Relaxed structures from a DFT study of an O vacancy holding one H in amorphous In-Zn oxide (In:Zn = 1:5)

They can include metastable forms and reference structures, such as a clean host or a free molecule. Learned potentials proposed many of the starting structures, and made any amorphous part.

A periodic cell (HIn12O77Zn60, charge +1), relaxed in r2SCAN:
150
Lattice="12.2385 0 0 0 12.2385 0 0 0 12.2385" pbc="T T T"
Zn 6.061 6.556 0.066
O 9.377 10.12 0.058
O 2.105 1.676 0.232
O 11.319 2.992 0.179
Zn 7.421 3.57 0.189
Zn 1.026 6.833 0.303
O 11.997 8.539 0.444
Zn 6.325 0.12 0.654
Zn 4.256 2.038 0.708
O 6.464 1.993 0.708
Zn 0.934 3.152 0.705
O 1.784 4.963 0.69
Zn 1.248 12.236 0.675
In 10.263 1.277 0.815
O 11.545 11.888 1.093
O 4.512 0.209 1.542
Zn 3.732 10.639 1.559
O 6.828 10.706 1.71
O 10.851 5.7 1.761
Zn 0.985 9.313 1.822
Zn 10.82 7.767 1.868
Zn 8.727 10.163 1.89
O 5.957 6.381 2.046
In 3.975 7.207 2.022
O 1.87 7.544 1.974
O 8.916 8.15 1.981
O 7.704 4.016 2.071
O 1.907 10.978 2.174
Zn 7.416 2.083 2.441
O 4.399 3.2 2.37
Zn 2.755 4.226 2.446
O 9.169 1.277 2.58
O 1.056 3.273 2.706
Zn 5.856 4.479 2.675
Zn 9.228 4.92 2.735
O 4.354 9.099 2.803
Zn 7.511 7.196 2.919
Zn 11.197 11.235 2.93
Zn 11.895 4.537 3
O 11.646 9.29 3.027
Zn 4.484 1.276 3.216
O 3.45 5.746 3.558
In 6.027 10.339 3.611
Zn 1.635 6.663 3.736
O 9.315 10.745 3.675
O 6.461 1.088 3.824
Zn 0.96 1.8 3.942
O 11.645 0.632 3.995
O 10.318 3.915 4.047
Zn 10.214 2.044 4.116
Zn 2.242 11.502 4.123
O 2.825 1.097 4.191
O 8.666 6.159 4.2
O 7.064 8.606 4.189
H 6.38 4.386 4.288
Zn 8.238 0.034 4.436
O 0.217 5.665 4.551
O 4.264 10.975 4.639
Zn 3.538 9.146 4.673
Zn 0.187 9.02 4.758
O 1.925 8.142 4.989
In 9.135 9.085 5.032
Zn 10.537 5.957 5.103
Zn 4.446 5.049 5.245
O 0.765 10.83 5.271
Zn 6.119 1.998 5.449
O 10.891 7.929 5.489
O 7.007 11.116 5.484
In 7.749 4.858 5.64
O 9.48 0.998 5.667
O 1.081 2.576 5.737
O 4.627 3.17 5.691
Zn 2.975 2.307 5.796
Zn 6.268 7.849 5.831
Zn 0.958 4.513 5.921
In 11.213 11.995 5.952
O 6.018 5.96 6.248
O 4.344 8.261 6.294
Zn 5.18 11.557 6.283
O 2.822 5.169 6.424
O 7.495 2.947 6.537
Zn 2.661 7.095 6.525
O 7.942 8.441 6.707
O 9.928 10.44 6.668
O 9.491 5.432 6.755
Zn 11.91 7.865 7.155
Zn 1.327 10.876 7.187
O 5.335 1.026 7.288
O 3.211 11.057 7.279
Zn 8.795 1.602 7.398
In 7.873 10.539 7.445
O 0.146 0.248 7.627
O 0.045 4.166 7.621
Zn 0.617 2.194 7.723
Zn 8.969 7.114 7.725
Zn 5.979 2.902 7.801
O 1.285 7.035 7.881
Zn 3.466 0.556 8.01
Zn 3.29 4.184 8.041
O 2.665 2.278 8.076
Zn 10.368 4.326 8.065
In 4.25 9.349 8.1
O 0.267 9.562 8.069
O 5.837 10.673 8.097
Zn 5.836 6.173 8.256
O 8.101 0.121 8.57
O 5.115 4.427 8.598
O 10.587 7.685 8.61
Zn 10.542 9.726 8.572
O 9.832 2.605 8.732
O 7.652 6.46 8.988
In 0.762 5.422 9.168
O 5.231 7.815 9.233
O 8.45 9.605 9.303
In 6.009 0.218 9.361
Zn 1.202 8.497 9.388
O 6.591 2.254 9.638
Zn 7.123 8.273 9.709
O 2.924 9.26 9.707
Zn 0.043 12.168 9.695
O 0.46 1.855 9.826
O 2.407 4.423 9.834
O 3.838 0.356 9.973
O 11.146 4.888 10.042
Zn 8.464 2.259 10.133
O 10.856 10.934 10.076
In 2.5 2.15 10.372
Zn 11.131 2.879 10.353
Zn 5.53 3.72 10.387
Zn 10.954 7.001 10.374
Zn 8.262 5.469 10.473
O 0.703 7.045 10.614
In 8.803 11.298 10.574
Zn 3.006 10.967 10.782
Zn 4.046 8.175 10.884
O 6.689 11.488 11.144
O 1.141 11.273 11.183
O 9.255 0.954 11.323
O 8.954 3.831 11.285
O 4.042 3.206 11.439
O 6.538 4.996 11.402
O 9.515 6.622 11.543
Zn 3.183 5.001 11.561
O 6.88 8.207 11.7
Zn 11.449 10.293 11.89
O 4.031 6.711 12.132
O 4.16 9.862 12.051
Zn 10.422 4.862 12.213
Zn 8.796 8.245 12.217
Zn 6.103 9.89 12.181

A periodic cell (HIn12O77Zn60, charge +1), relaxed in HSE06:
150
Lattice="12.2385 0 0 0 12.2385 0 0 0 12.2385" pbc="T T T"
Zn 6.045 6.549 0.071
O 9.359 10.118 0.061
O 2.101 1.678 0.213
O 11.322 2.977 0.158
Zn 7.421 3.577 0.203
Zn 1.034 6.834 0.3
O 11.989 8.535 0.438
Zn 6.311 0.117 0.647
Zn 4.259 2.046 0.698
O 6.468 1.987 0.705
Zn 0.932 3.15 0.705
O 1.786 4.96 0.686
Zn 1.25 12.23 0.658
In 10.271 1.274 0.789
O 11.543 11.894 1.087
O 4.505 0.209 1.534
Zn 3.74 10.631 1.563
O 6.809 10.7 1.727
O 10.841 5.684 1.76
Zn 0.978 9.304 1.82
Zn 10.811 7.761 1.86
Zn 8.706 10.144 1.9
O 5.946 6.385 2.048
In 3.969 7.2 2.02
O 1.875 7.541 1.972
O 8.906 8.138 1.973
O 7.696 4.007 2.083
O 1.911 10.969 2.162
Zn 7.428 2.067 2.431
O 4.396 3.195 2.363
Zn 2.754 4.223 2.442
O 9.194 1.29 2.545
O 1.052 3.274 2.701
Zn 5.853 4.481 2.675
Zn 9.231 4.889 2.751
O 4.357 9.078 2.807
Zn 7.509 7.193 2.933
Zn 11.195 11.245 2.929
Zn 11.89 4.537 3.016
O 11.642 9.295 3.017
Zn 4.485 1.273 3.204
O 3.449 5.746 3.55
In 6.022 10.314 3.618
Zn 1.643 6.668 3.743
O 9.31 10.743 3.679
O 6.472 1.093 3.833
O 11.654 0.63 4.009
Zn 0.966 1.813 3.953
Zn 10.21 2.027 4.105
O 10.326 3.899 4.055
Zn 2.238 11.503 4.107
O 2.829 1.091 4.194
O 8.655 6.133 4.201
O 7.075 8.607 4.2
H 6.372 4.383 4.308
Zn 8.229 0.023 4.459
O 0.211 5.676 4.555
O 4.269 10.959 4.629
Zn 0.177 9.028 4.747
Zn 3.547 9.13 4.68
O 1.918 8.147 4.991
Zn 10.525 5.975 5.101
In 9.129 9.118 5.057
Zn 4.449 5.056 5.26
O 0.757 10.833 5.264
Zn 6.13 2.042 5.431
O 10.874 7.952 5.491
O 7.004 11.093 5.487
O 9.481 0.992 5.666
O 1.094 2.593 5.737
O 4.623 3.178 5.699
In 7.749 4.871 5.655
Zn 2.983 2.296 5.796
Zn 6.275 7.859 5.846
Zn 0.964 4.525 5.929
In 11.214 12.001 5.953
O 6.033 5.971 6.255
O 4.342 8.266 6.31
Zn 5.182 11.556 6.277
O 2.826 5.184 6.433
O 7.498 2.966 6.536
Zn 2.646 7.105 6.531
O 7.946 8.461 6.717
O 9.919 10.463 6.671
O 9.487 5.442 6.758
Zn 11.893 7.877 7.168
Zn 1.327 10.877 7.172
O 5.342 1.022 7.28
O 3.213 11.054 7.282
Zn 8.796 1.607 7.396
In 7.868 10.549 7.457
O 0.143 0.248 7.614
O 0.054 4.171 7.628
Zn 0.637 2.193 7.718
Zn 8.966 7.121 7.733
Zn 5.982 2.89 7.803
O 1.266 7.03 7.88
Zn 3.494 0.548 8.027
Zn 3.296 4.177 8.042
O 2.678 2.267 8.075
Zn 10.38 4.326 8.055
In 4.258 9.36 8.102
O 0.268 9.568 8.069
O 5.836 10.68 8.104
Zn 5.843 6.167 8.268
O 8.095 0.123 8.566
O 5.121 4.421 8.597
O 10.576 7.707 8.619
Zn 10.543 9.745 8.575
O 9.832 2.611 8.729
O 7.656 6.463 8.997
In 0.765 5.425 9.168
O 5.231 7.824 9.222
O 8.438 9.622 9.305
In 6.021 0.217 9.362
Zn 1.212 8.495 9.378
O 6.597 2.243 9.635
Zn 7.121 8.274 9.706
O 2.933 9.255 9.695
Zn 0.047 12.162 9.691
O 0.475 1.851 9.817
O 2.398 4.423 9.825
O 3.854 0.358 9.979
O 11.155 4.895 10.034
Zn 8.475 2.256 10.136
O 10.847 10.942 10.086
Zn 11.153 2.89 10.334
In 2.503 2.145 10.366
Zn 5.538 3.709 10.383
Zn 10.96 6.999 10.369
Zn 8.256 5.48 10.497
O 0.708 7.042 10.608
In 8.798 11.292 10.582
Zn 3.015 10.961 10.775
Zn 4.06 8.179 10.88
O 6.687 11.485 11.142
O 1.151 11.275 11.169
O 9.241 0.939 11.327
O 8.948 3.828 11.29
O 4.037 3.201 11.418
O 6.532 4.99 11.408
O 9.523 6.626 11.541
Zn 3.174 4.993 11.555
O 6.867 8.199 11.694
Zn 11.428 10.296 11.901
O 4.166 9.86 12.049
O 4.021 6.714 12.134
Zn 10.419 4.853 12.208
Zn 8.779 8.239 12.219
Zn 6.109 9.888 12.184

A periodic cell (HIn12O77Zn60, charge -1), relaxed in r2SCAN:
150
Lattice="12.2385 0 0 0 12.2385 0 0 0 12.2385" pbc="T T T"
O 11.405 3.049 0.055
Zn 6.087 6.478 0.107
O 9.303 10.099 0.069
O 2.103 1.678 0.246
Zn 7.588 3.584 0.228
Zn 10.217 4.773 0.348
Zn 0.81 6.599 0.443
O 11.955 8.705 0.379
Zn 6.3 0.175 0.612
Zn 1.141 0.054 0.698
Zn 4.106 2.027 0.738
Zn 0.942 3.179 0.7
O 1.929 4.894 0.716
O 6.547 2.05 0.831
In 10.131 1.554 0.915
O 11.437 12.075 1.112
O 4.505 0.221 1.505
O 9.204 3.484 1.549
O 11.418 5.93 1.535
H 7.204 4.628 1.627
Zn 3.697 10.662 1.575
Zn 0.978 9.339 1.737
O 6.801 10.713 1.722
Zn 10.853 7.854 1.832
O 1.833 7.556 1.941
Zn 8.698 10.134 1.915
In 3.922 7.235 2.004
O 8.929 8.117 1.993
O 5.875 6.439 2.1
O 1.87 11.017 2.177
O 4.32 3.167 2.396
Zn 5.809 4.349 2.361
Zn 7.455 1.871 2.486
Zn 2.692 4.234 2.492
O 0.963 3.298 2.712
O 9.146 1.02 2.791
O 4.302 9.127 2.822
Zn 11.747 4.595 2.94
Zn 7.546 7.111 2.918
Zn 11.133 11.293 2.9
O 11.673 9.35 3.007
Zn 4.516 1.145 3.265
Zn 8.603 4.139 3.274
O 3.397 5.761 3.574
In 6.027 10.291 3.624
Zn 1.576 6.698 3.695
O 9.32 10.666 3.704
O 6.38 0.983 3.909
Zn 0.975 1.839 3.954
O 11.704 0.603 4.068
O 8.637 5.988 4.137
Zn 2.136 11.499 4.145
O 2.825 1.053 4.17
Zn 10.259 1.977 4.197
O 10.385 3.857 4.164
O 7.068 8.547 4.187
O 0.202 5.67 4.529
Zn 8.248 12.233 4.467
Zn 6.535 2.771 4.734
Zn 0.15 8.999 4.741
Zn 3.507 9.19 4.714
O 4.3 10.982 4.673
Zn 10.514 5.938 5.03
O 1.905 8.147 4.986
In 9.108 9.085 5.082
Zn 4.375 5.093 5.223
O 0.742 10.775 5.342
O 10.87 7.914 5.508
O 7.061 11.033 5.508
O 4.798 3.209 5.566
O 9.495 0.933 5.726
Zn 3.157 2.273 5.744
O 1.26 2.58 5.727
Zn 0.98 4.496 5.848
In 7.784 4.904 5.811
Zn 6.236 7.855 5.833
In 11.208 11.945 6.01
O 5.992 5.943 6.179
Zn 5.286 11.682 6.222
O 4.319 8.239 6.299
O 2.821 5.175 6.451
Zn 2.606 7.101 6.526
O 7.513 2.94 6.568
O 7.916 8.404 6.734
O 9.921 10.396 6.742
O 9.546 5.494 6.772
Zn 11.842 7.896 7.22
Zn 1.267 10.808 7.276
O 3.134 10.983 7.293
O 5.168 0.961 7.381
Zn 8.732 1.571 7.406
O 0.091 4.133 7.541
In 7.857 10.503 7.504
O 0.166 0.251 7.648
Zn 5.843 2.784 7.563
Zn 0.665 2.199 7.696
Zn 8.988 7.138 7.785
O 1.248 7.06 7.899
Zn 3.349 0.473 8.034
Zn 10.397 4.256 7.986
O 2.69 2.268 8.091
Zn 3.28 4.173 8.061
In 4.215 9.347 8.105
O 5.816 10.644 8.102
O 0.215 9.546 8.211
Zn 5.796 6.132 8.26
O 5.136 4.36 8.522
O 8.062 0.09 8.605
O 9.869 2.528 8.679
O 10.555 7.718 8.718
Zn 10.501 9.738 8.706
O 7.617 6.453 8.966
In 0.759 5.405 9.125
O 5.195 7.786 9.216
In 5.925 0.207 9.351
O 8.406 9.595 9.377
Zn 1.141 8.437 9.521
O 6.578 2.201 9.568
Zn 12.225 0.03 9.722
Zn 7.076 8.245 9.743
O 2.883 9.224 9.736
O 0.448 1.935 9.807
O 2.415 4.439 9.835
O 11.079 4.946 9.784
O 3.754 0.308 10.003
Zn 8.452 2.188 10.079
O 10.77 11.069 10.104
Zn 11.077 3.013 10.339
Zn 5.591 3.663 10.331
In 2.489 2.147 10.368
Zn 8.289 5.427 10.408
Zn 10.913 6.863 10.447
In 8.72 11.335 10.641
O 0.665 6.94 10.698
Zn 2.931 10.933 10.821
Zn 4.021 8.149 10.897
O 8.997 3.794 11.088
O 1.079 11.338 11.199
O 6.589 11.477 11.157
O 4.085 3.159 11.408
O 6.566 4.958 11.359
O 9.058 0.97 11.49
Zn 3.247 4.985 11.543
O 9.464 6.52 11.636
O 6.847 8.181 11.73
Zn 11.368 10.425 11.915
O 4.076 6.688 12.123
O 4.114 9.836 12.084
Zn 8.783 8.204 12.225
Zn 6.066 9.869 12.227

A periodic cell (HIn12O77Zn60, charge -1), relaxed in HSE06:
150
Lattice="12.2385 0 0 0 12.2385 0 0 0 12.2385" pbc="T T T"
O 11.406 3.029 0.046
Zn 6.074 6.474 0.108
O 9.278 10.105 0.067
O 2.095 1.679 0.227
Zn 7.598 3.578 0.235
Zn 10.224 4.76 0.335
Zn 0.811 6.589 0.448
O 11.943 8.714 0.372
Zn 6.281 0.179 0.607
Zn 1.139 0.046 0.679
Zn 4.082 2.034 0.73
Zn 0.937 3.175 0.704
O 1.931 4.885 0.714
O 6.563 2.046 0.838
In 10.126 1.549 0.901
O 11.434 12.081 1.109
O 4.494 0.226 1.498
O 9.217 3.467 1.538
O 11.418 5.923 1.531
H 7.236 4.653 1.645
Zn 3.706 10.654 1.58
Zn 0.971 9.328 1.733
O 6.782 10.71 1.738
Zn 10.848 7.853 1.818
O 1.84 7.55 1.939
Zn 8.677 10.12 1.919
In 3.919 7.227 2.002
O 8.921 8.111 1.98
O 5.866 6.437 2.101
O 1.874 11.008 2.166
O 4.328 3.166 2.383
Zn 5.822 4.359 2.382
Zn 7.464 1.858 2.491
Zn 2.701 4.233 2.486
O 0.97 3.299 2.711
O 9.159 1.016 2.779
O 4.306 9.108 2.824
Zn 11.756 4.596 2.95
Zn 7.542 7.117 2.925
Zn 11.133 11.304 2.902
O 11.671 9.353 2.999
Zn 8.631 4.17 3.242
Zn 4.513 1.156 3.251
O 3.401 5.76 3.57
In 6.024 10.279 3.632
Zn 1.588 6.7 3.704
O 9.319 10.655 3.706
O 6.381 0.973 3.908
Zn 0.981 1.85 3.964
O 11.71 0.606 4.078
O 8.635 5.989 4.14
Zn 2.123 11.503 4.127
O 2.829 1.047 4.182
Zn 10.253 1.974 4.19
O 10.386 3.857 4.161
O 7.072 8.553 4.195
O 0.198 5.68 4.533
Zn 8.255 12.227 4.469
Zn 0.141 9.006 4.732
Zn 3.522 9.166 4.718
O 4.308 10.961 4.671
Zn 6.512 2.744 4.761
Zn 10.508 5.95 5.038
O 1.899 8.152 4.99
In 9.103 9.109 5.103
Zn 4.377 5.091 5.241
O 0.731 10.78 5.335
O 10.857 7.934 5.515
O 7.068 11.023 5.511
O 4.781 3.207 5.577
O 9.5 0.931 5.725
O 1.255 2.595 5.729
Zn 3.146 2.26 5.76
In 7.786 4.897 5.793
Zn 6.245 7.854 5.843
Zn 0.98 4.508 5.86
In 11.209 11.953 6.009
O 6.013 5.942 6.18
Zn 5.294 11.672 6.22
O 4.321 8.236 6.316
O 2.824 5.188 6.459
Zn 2.592 7.11 6.534
O 7.511 2.952 6.566
O 7.92 8.421 6.74
O 9.915 10.417 6.741
O 9.53 5.49 6.77
Zn 11.829 7.904 7.234
Zn 1.262 10.806 7.26
O 3.131 10.973 7.307
O 5.179 0.952 7.382
Zn 8.735 1.576 7.401
In 7.855 10.512 7.51
O 0.161 0.249 7.637
Zn 5.848 2.781 7.574
O 0.096 4.142 7.551
Zn 0.675 2.2 7.696
Zn 8.981 7.135 7.785
O 1.232 7.056 7.903
Zn 10.405 4.262 7.987
Zn 3.374 0.46 8.052
O 2.7 2.257 8.08
Zn 3.281 4.169 8.065
In 4.222 9.352 8.107
O 5.817 10.644 8.106
O 0.214 9.549 8.213
Zn 5.809 6.126 8.265
O 5.134 4.36 8.527
O 8.058 0.091 8.601
O 9.867 2.534 8.675
O 10.541 7.731 8.721
Zn 10.499 9.751 8.705
O 7.619 6.458 8.976
In 0.757 5.41 9.13
O 5.195 7.792 9.207
In 5.938 0.206 9.347
O 8.396 9.612 9.374
Zn 1.15 8.437 9.516
O 6.58 2.192 9.567
Zn 12.229 0.021 9.717
Zn 7.073 8.249 9.736
O 2.894 9.217 9.729
O 0.462 1.929 9.798
O 2.401 4.439 9.827
O 11.088 4.948 9.783
O 3.768 0.313 10.009
Zn 8.459 2.19 10.078
O 10.761 11.073 10.11
Zn 11.088 3.012 10.329
Zn 5.594 3.654 10.332
In 2.489 2.141 10.359
Zn 8.278 5.44 10.436
Zn 10.917 6.866 10.441
In 8.717 11.337 10.642
O 0.666 6.939 10.698
Zn 2.94 10.928 10.812
Zn 4.038 8.154 10.897
O 8.995 3.795 11.085
O 1.091 11.339 11.184
O 6.592 11.484 11.154
O 4.073 3.153 11.388
O 6.56 4.947 11.372
O 9.066 0.963 11.481
Zn 3.235 4.98 11.536
O 9.47 6.53 11.633
O 6.832 8.178 11.722
Zn 11.341 10.433 11.926
O 4.068 6.689 12.127
O 4.122 9.839 12.082
Zn 8.764 8.204 12.222
Zn 6.075 9.875 12.228

A periodic cell (HIn12O77Zn60, charge +1), relaxed in r2SCAN:
150
Lattice="12.2385 0 0 0 12.2385 0 0 0 12.2385" pbc="T T T"
Zn 8.791 8.239 0.031
O 11.309 2.962 0.131
Zn 5.967 6.649 0.054
O 9.463 10.082 0.068
O 2.099 1.673 0.17
Zn 6.032 9.859 0.228
Zn 7.416 3.678 0.344
Zn 1.111 6.868 0.321
O 12.035 8.501 0.452
Zn 1.23 0.012 0.645
Zn 6.407 0.175 0.613
Zn 4.223 2.008 0.634
O 6.503 2.051 0.717
Zn 0.915 3.133 0.665
O 1.733 4.961 0.667
In 10.268 1.26 0.828
O 11.56 11.884 1.118
Zn 3.71 10.759 1.337
O 4.562 0.272 1.495
O 10.774 5.639 1.806
Zn 1.003 9.325 1.819
O 7.055 10.928 1.767
Zn 10.842 7.737 1.871
Zn 8.845 10.183 1.918
O 1.944 7.599 2.032
O 8.948 8.145 2.036
O 4.896 9.299 1.985
O 5.963 6.362 2.052
O 1.948 10.982 2.119
In 4.059 7.376 2.183
O 4.3 3.181 2.275
O 7.542 4.01 2.336
Zn 2.657 4.23 2.407
Zn 5.644 4.489 2.388
Zn 7.407 2.024 2.47
O 9.208 1.359 2.592
O 0.997 3.203 2.668
Zn 9.183 4.877 2.803
Zn 7.511 7.181 2.929
Zn 11.87 4.49 3.026
O 11.676 9.275 3.02
Zn 11.257 11.234 2.964
Zn 4.502 1.327 3.19
O 3.411 5.662 3.503
In 6.038 10.318 3.499
O 9.387 10.765 3.734
O 6.461 1.036 3.843
Zn 1.666 6.662 3.764
Zn 1.018 1.74 3.943
O 11.655 0.645 4.024
O 10.301 3.928 4.141
H 4.583 7.824 4.052
Zn 2.322 11.4 4.095
O 2.878 1.014 4.198
Zn 10.222 2.042 4.164
O 7.108 8.623 4.176
O 8.579 6.096 4.266
O 0.227 5.645 4.538
Zn 8.217 12.233 4.465
O 4.234 10.721 4.57
Zn 0.197 8.984 4.757
Zn 3.644 8.903 4.861
In 9.111 9.079 5.045
Zn 10.55 5.93 5.122
O 1.901 8.09 5.095
Zn 4.382 5.105 5.185
O 0.773 10.807 5.226
O 4.7 3.208 5.265
Zn 6.136 1.953 5.477
O 10.859 7.906 5.46
O 6.963 11.077 5.487
O 9.468 0.975 5.695
Zn 3.069 2.376 5.704
O 1.167 2.595 5.698
In 7.834 4.885 5.809
Zn 6.235 7.822 5.768
Zn 0.955 4.514 5.936
In 11.205 11.948 5.937
O 6.019 5.895 6.138
Zn 5.138 11.492 6.231
O 2.836 5.135 6.44
O 7.512 2.965 6.531
Zn 2.627 7.051 6.649
O 4.346 8.119 6.572
O 7.891 8.416 6.715
O 9.9 10.421 6.685
O 9.556 5.491 6.846
Zn 11.845 7.835 7.139
Zn 1.354 10.844 7.135
O 5.329 1.071 7.165
O 3.243 11.066 7.231
Zn 8.826 1.556 7.441
In 7.836 10.524 7.455
O 0.167 0.23 7.588
O 0.037 4.115 7.627
Zn 0.669 2.17 7.656
Zn 8.94 7.179 7.812
Zn 3.491 0.59 7.926
Zn 6.061 2.863 7.86
O 1.175 6.954 7.884
O 2.71 2.317 8.019
O 0.257 9.542 7.998
Zn 3.325 4.207 8.067
Zn 10.374 4.315 8.124
O 5.809 10.716 8.113
Zn 5.788 6.231 8.249
In 4.256 9.374 8.212
O 8.069 0.11 8.575
O 5.175 4.426 8.567
Zn 10.542 9.741 8.556
O 10.58 7.71 8.66
O 9.777 2.61 8.789
O 7.605 6.455 9.014
In 0.734 5.369 9.203
O 5.211 7.814 9.346
Zn 1.129 8.446 9.345
O 8.417 9.587 9.306
In 6.001 0.186 9.425
Zn 0.017 12.174 9.644
O 6.575 2.236 9.68
O 2.813 9.243 9.673
O 0.485 1.853 9.766
O 2.431 4.445 9.836
Zn 7.078 8.301 9.794
O 3.821 0.403 9.893
O 10.836 10.941 10.048
O 11.121 4.855 10.073
Zn 8.44 2.272 10.237
In 2.515 2.183 10.321
Zn 11.146 2.826 10.337
Zn 5.561 3.759 10.404
Zn 10.963 7.012 10.42
Zn 8.215 5.5 10.531
O 0.702 7.016 10.623
Zn 2.914 11.026 10.65
In 8.79 11.255 10.608
Zn 3.963 8.258 10.954
O 1.074 11.285 11.156
O 6.703 11.451 11.175
O 9.252 0.924 11.344
O 4.047 3.236 11.417
O 8.889 3.858 11.377
O 6.493 5.032 11.495
Zn 3.19 5.037 11.588
O 9.511 6.622 11.566
O 6.888 8.258 11.777
O 4.159 10.05 11.792
Zn 11.482 10.28 11.866
Zn 10.427 4.845 12.217
O 3.96 6.776 12.196

A periodic cell (HIn12O77Zn60, charge +1), relaxed in HSE06:
150
Lattice="12.2385 0 0 0 12.2385 0 0 0 12.2385" pbc="T T T"
O 11.297 2.985 0.114
Zn 10.354 4.82 0.052
Zn 8.779 8.185 0.076
O 9.47 10.034 0.093
O 2.065 1.676 0.17
Zn 5.96 6.546 0.166
Zn 1.094 6.861 0.31
Zn 6.026 9.761 0.284
Zn 7.321 3.714 0.38
Zn 4.275 1.991 0.548
O 12.016 8.47 0.473
O 6.531 1.981 0.633
Zn 1.233 12.236 0.64
Zn 6.432 0.098 0.662
Zn 0.893 3.138 0.7
O 1.715 4.961 0.675
In 10.296 1.262 0.766
O 11.559 11.893 1.123
Zn 3.704 10.685 1.33
O 4.559 0.203 1.376
Zn 0.986 9.301 1.833
O 7.049 10.854 1.812
O 10.729 5.615 1.861
Zn 10.824 7.72 1.902
O 1.941 7.594 2.031
O 4.88 9.229 2.015
Zn 8.852 10.134 1.956
O 8.923 8.105 2.068
O 1.946 10.96 2.098
O 4.253 3.111 2.162
O 5.922 6.254 2.152
In 4.043 7.305 2.185
O 7.511 3.952 2.35
Zn 7.477 1.972 2.37
Zn 2.668 4.196 2.394
O 9.284 1.369 2.537
O 0.978 3.209 2.698
Zn 5.601 4.341 2.805
Zn 9.143 4.807 2.87
Zn 4.534 1.26 3.025
Zn 7.47 7.146 2.977
O 11.658 9.301 3.022
Zn 11.278 11.287 2.987
Zn 11.856 4.493 3.069
O 3.353 5.662 3.506
In 6.019 10.258 3.517
O 6.5 1.004 3.749
Zn 1.638 6.666 3.767
O 9.4 10.774 3.76
Zn 1.106 1.801 4.036
O 11.715 0.7 4.088
O 2.957 1.003 4.095
Zn 10.227 2.028 4.15
H 4.596 7.771 4.093
Zn 2.316 11.411 4.059
O 10.307 3.913 4.191
O 7.132 8.628 4.211
O 8.532 6.045 4.298
O 4.211 10.703 4.524
Zn 8.195 12.203 4.486
O 0.229 5.633 4.588
O 5.049 3.545 4.732
Zn 3.626 8.89 4.847
Zn 0.179 9.001 4.754
Zn 10.535 5.913 5.143
O 1.878 8.096 5.096
In 9.113 9.111 5.085
Zn 6.297 2.147 5.24
Zn 4.394 5.294 5.231
O 0.759 10.826 5.205
Zn 3.485 2.339 5.508
O 10.833 7.919 5.461
O 6.905 11.1 5.506
O 9.447 0.975 5.689
O 1.582 2.649 5.733
Zn 6.231 7.899 5.822
Zn 1.084 4.512 5.933
In 7.79 4.931 5.882
In 11.195 11.971 5.948
Zn 5.062 11.616 6.138
O 6.037 5.993 6.23
O 7.493 2.984 6.539
O 2.922 5.193 6.507
O 4.324 8.201 6.589
O 4.947 1.383 6.653
Zn 2.611 7.109 6.681
O 9.877 10.471 6.701
O 7.89 8.485 6.75
O 9.536 5.511 6.865
Zn 11.81 7.851 7.149
Zn 1.343 10.867 7.108
O 3.227 11.126 7.21
Zn 8.818 1.555 7.447
In 7.788 10.573 7.475
O 0.176 0.271 7.562
Zn 0.793 2.176 7.638
O 0.076 4.074 7.579
Zn 5.992 2.778 7.803
Zn 8.92 7.205 7.833
O 1.131 6.95 7.867
Zn 3.496 0.609 7.985
O 0.259 9.558 7.981
Zn 3.31 4.2 8.132
Zn 10.404 4.292 8.075
O 5.744 10.908 8.078
In 4.273 9.468 8.202
O 2.728 2.317 8.258
Zn 5.791 6.239 8.293
O 5.194 4.404 8.519
Zn 10.541 9.775 8.54
O 8.02 0.133 8.583
O 10.553 7.763 8.673
O 9.727 2.631 8.787
O 7.613 6.463 9.045
In 0.715 5.374 9.176
O 5.23 7.881 9.308
Zn 1.13 8.449 9.329
O 8.356 9.625 9.312
In 6.007 0.125 9.615
O 6.517 2.176 9.614
O 2.829 9.229 9.638
Zn 0.001 12.188 9.657
O 0.436 1.85 9.796
Zn 7.087 8.281 9.85
O 3.869 0.345 9.928
O 2.4 4.515 9.859
O 11.091 4.875 9.978
O 10.84 10.929 10.062
Zn 8.404 2.256 10.241
Zn 11.123 2.872 10.312
Zn 5.543 3.737 10.349
In 2.458 2.184 10.37
Zn 10.942 6.982 10.4
Zn 8.215 5.476 10.549
O 0.676 7.025 10.605
Zn 2.918 10.976 10.669
In 8.815 11.207 10.651
Zn 3.999 8.219 10.918
O 1.081 11.269 11.153
O 6.747 11.346 11.245
O 9.228 0.89 11.333
O 4.027 3.227 11.358
O 8.847 3.822 11.411
O 6.466 5.012 11.445
Zn 3.177 5.028 11.609
O 9.524 6.583 11.587
O 6.879 8.163 11.824
O 4.176 9.987 11.792
Zn 11.487 10.255 11.886
O 3.97 6.76 12.2
